Relaxed point defects in Li2Mg2Al2Hg3S9 (Cm)

Each is one defect in a periodic cell, named by the atoms that it adds and removes. Nearby atoms may have rearranged, and its site needn't be the most stable one. Unless it was free, the lattice is the bulk crystal's, which may come from another functional.

P in place of one S atom (Al6Hg9Li6Mg6PS26, charge -1), loosely relaxed in r2SCAN+rVV10:
54
Lattice="-10.6305 0 -5.029 8.925 -5.9624 -5.1806 -8.925 -5.9624 5.1806" pbc="T T T"
Li -4.684 -7.811 -8.428
Li -4.726 -4.184 -8.421
P -0.668 -5.961 -8.309
Hg -1.008 -7.811 -6.793
Al 5.357 -5.963 -6.847
Hg -7.631 -9.847 -6.693
Al -7.627 -5.963 -6.743
Hg -7.592 -1.974 -6.676
S -3.636 -7.839 -6.252
S 3.137 -5.983 -6.325
S -3.64 -4.116 -6.265
Mg -4.032 -9.915 -5.07
Al -4.216 -5.977 -5.15
Mg -4.089 -2.051 -5.076
Mg -10.613 -8.019 -5.004
Mg -10.57 -3.936 -4.993
S 6.555 -5.978 -4.929
S -6.465 -5.979 -4.795
S -6.356 -9.785 -4.568
S 0.062 -3.735 -4.607
S 0.044 -8.218 -4.521
S -6.403 -2.17 -4.506
Hg -0.32 -5.95 -3.703
Li -7.095 -7.861 -3.355
Li -7.14 -4.131 -3.35
S -3.048 -5.945 -3.178
S 3.559 -7.733 -3.001
S 3.531 -4.167 -2.957
S -2.985 -10.134 -2.889
S -9.459 -7.731 -2.892
S -2.964 -1.761 -2.94
S -9.488 -4.156 -2.838
Hg -9.964 -9.99 -1.708
Hg -3.538 -3.898 -1.673
Hg -3.497 -7.925 -1.647
Al -9.998 -5.961 -1.638
S 0.464 -10.07 -1.244
S -6.045 -7.838 -1.155
S 0.769 -5.983 -1.193
S -6.056 -4.112 -1.164
S 0.468 -1.884 -1.242
S -12.229 -5.99 -1.095
Al -6.596 -5.979 -0.011
Mg -6.509 -9.907 0.077
Mg -6.544 -2.049 0.07
S -8.843 -5.974 0.327
S -2.306 -3.772 0.513
S -2.335 -8.187 0.568
Hg -2.754 -5.959 1.5
Hg -16.124 -5.942 1.645
Li -9.528 -7.799 1.804
Li -9.566 -4.2 1.817
S -5.448 -5.946 1.955
Al -9.045 -5.983 5.074

P in place of one S atom (Al6Hg9Li6Mg6PS26, charge +1), loosely relaxed in r2SCAN+rVV10:
54
Lattice="-10.6305 0 -5.029 8.925 -5.9624 -5.1806 -8.925 -5.9624 5.1806" pbc="T T T"
P -1.616 -5.396 -7.708
Hg -1.184 -7.637 -6.749
Al -7.667 -5.961 -6.741
S -3.406 -4.602 -6.669
S 3.081 -6.06 -6.364
S -3.781 -8.129 -6.319
Mg -3.79 -2.259 -5.256
Al -4.224 -6.268 -5.222
Mg 2.493 -3.971 -5.082
Mg -10.637 -7.873 -5.018
S 6.371 -6.062 -4.95
Mg -10.583 -3.824 -4.914
S -6.418 -5.984 -4.84
S -6.179 -2.474 -4.731
S -6.583 -9.935 -4.462
S -0.009 -8.164 -4.548
S 0.171 -3.62 -4.407
Hg -0.259 -5.905 -3.729
Li 5.783 -4.206 -3.583
Li 5.801 -7.919 -3.448
Li -6.964 -7.806 -3.342
S -3.028 -6.03 -3.305
Li -7.152 -4.198 -3.323
S 3.451 -7.76 -2.978
S -9.318 -7.401 -3.003
S -2.923 -1.847 -3.013
S -3.051 -10.202 -2.912
S 3.538 -4.164 -2.925
S -9.484 -3.907 -2.747
Hg -3.546 -4 -1.771
Hg 2.898 -9.869 -1.681
Hg -3.458 -7.96 -1.67
Al -3.61 -0.099 -1.741
Hg -9.304 -9.442 -1.626
Al -9.964 -5.764 -1.579
S 0.751 -5.839 -1.171
S -6.043 -4.15 -1.187
S 0.373 -9.979 -1.143
S -6.015 -7.866 -1.131
S -12.202 -6.069 -1.137
S 0.567 -1.634 -0.85
Al -6.59 -5.99 -0.011
Al -0.333 -11.709 0.1
Mg -13.121 -4.134 0.148
Mg -6.59 -2.122 0.062
S -8.827 -5.929 0.376
S -2.342 -3.782 0.425
S -2.332 -8.188 0.571
Hg -15.42 -6.27 1.428
Hg -2.737 -5.939 1.452
Li -9.599 -4.14 1.857
S -5.441 -5.916 1.961
Li -9.425 -7.653 2.081
Hg -5.939 -7.894 3.435

P in place of one S atom (Al6Hg9Li6Mg6PS26, charge +3), relaxed in r2SCAN+rVV10:
54
Lattice="-10.6305 0 -5.029 8.925 -5.9624 -5.1806 -8.925 -5.9624 5.1806" pbc="T T T"
Li -4.609 -7.845 -8.31
S -0.682 -5.976 -8.201
Al -7.597 -5.93 -6.712
Hg -7.727 -2.149 -6.71
Hg -1.057 -7.962 -6.617
S -3.701 -3.992 -6.52
S 3.199 -6.406 -6.361
S -3.602 -7.779 -6.152
Al -4.152 -5.796 -5.243
Mg 2.678 -4.331 -5.237
Mg -4.125 -9.858 -5.081
Mg -4.119 -2.031 -5.122
S 6.561 -6.082 -4.855
Mg -10.576 -3.968 -4.929
S -6.38 -5.788 -4.81
S 0.399 -3.705 -4.833
S -6.446 -2.115 -4.575
S 0.097 -8.209 -4.388
S -6.277 -9.539 -3.835
Hg -0.027 -5.839 -3.704
Li -7.458 -7.487 -3.647
Li 5.887 -4.096 -3.645
S -2.797 -5.451 -3.437
Li -7.131 -4.026 -3.316
Li -0.777 -10.054 -3.176
S -2.829 -1.813 -3.065
S 3.579 -4.212 -3.012
S 3.646 -7.797 -2.857
S -9.635 -7.68 -2.87
S -9.456 -4.107 -2.783
S -3.282 -10.248 -2.725
P -5.045 -9.177 -2.128
Hg -3.581 -7.178 -1.985
Hg 2.508 -9.723 -1.928
Al -10.105 -5.883 -1.615
Al -3.52 -0.31 -1.593
Hg -10.141 -9.821 -1.524
Hg -3.306 -3.718 -1.509
S 0.802 -5.972 -1.173
S -5.968 -4.251 -1.182
S 0.424 -1.935 -1.187
S -12.336 -5.91 -1.07
S 0.322 -10.105 -0.996
Mg -0.183 -7.912 0.04
Al -0.117 -0.158 0.05
S -2.597 -8.069 0.219
Mg -6.485 -2.239 0.175
Al -6.844 -5.537 0.324
S -8.999 -5.95 0.414
S -2.291 -3.806 0.688
Hg -16.013 -5.988 1.647
Hg -2.792 -6.039 1.564
Li -9.385 -7.945 1.775
S -5.556 -5.962 2.051

P in place of one S atom (Al6Hg9Li6Mg6PS26, charge +2, atomic moments summing to 0.6 μB), relaxed in r2SCAN+rVV10:
54
Lattice="-10.6305 0 -5.029 8.925 -5.9624 -5.1806 -8.925 -5.9624 5.1806" pbc="T T T"
Al -7.6 -5.923 -6.74
S 3.08 -5.953 -6.404
S -3.601 -7.82 -6.318
S -3.607 -4.116 -6.346
Al -4.16 -5.951 -5.15
Mg -4.169 -2.049 -5.133
Mg -4.04 -9.897 -5.02
S 6.387 -6.048 -4.953
Mg -10.654 -4.003 -5.002
Mg -10.598 -7.912 -4.895
S -6.403 -5.935 -4.821
S 0.075 -3.763 -4.693
S -6.546 -2.191 -4.551
S -6.387 -9.665 -4.545
S 0.18 -8.149 -4.274
P -9.577 -11.392 -3.692
Hg -0.414 -5.848 -3.553
Li 5.919 -7.872 -3.435
Li 5.874 -4.189 -3.439
Li -7.063 -7.719 -3.315
Li -7.158 -4.173 -3.332
S -3.038 -5.929 -3.175
S 3.581 -7.662 -3.044
S 3.523 -4.15 -2.99
S -3.046 -1.783 -3.007
S -2.932 -10.113 -2.87
S -9.41 -7.679 -2.839
S -9.527 -4.124 -2.829
Hg -9.999 -9.928 -1.679
Hg -16.13 -3.865 -1.69
Hg -3.574 -3.863 -1.655
Hg 2.959 -1.996 -1.748
Hg -3.538 -7.893 -1.647
Al -10.046 -5.952 -1.589
S 0.364 -2.05 -1.392
S 0.802 -5.992 -1.169
S -6.09 -4.085 -1.191
S -6.046 -7.798 -1.141
S -12.286 -5.962 -1.094
Hg -10.102 -2.443 -1.084
S 0.771 -10.312 -0.477
Al -0.412 -0.4 -0.196
Mg -6.491 -9.88 0.038
Al -6.622 -5.934 -0.032
Mg -6.5 -2.024 0.023
S -8.864 -5.942 0.35
S -2.303 -8.247 0.518
S -2.364 -3.826 0.531
Hg -2.741 -6.043 1.473
Hg -15.84 -5.924 1.528
Li -9.639 -7.834 1.651
Li -9.548 -4.213 1.814
S -5.477 -5.94 1.96
Al -12.556 -5.975 3.418
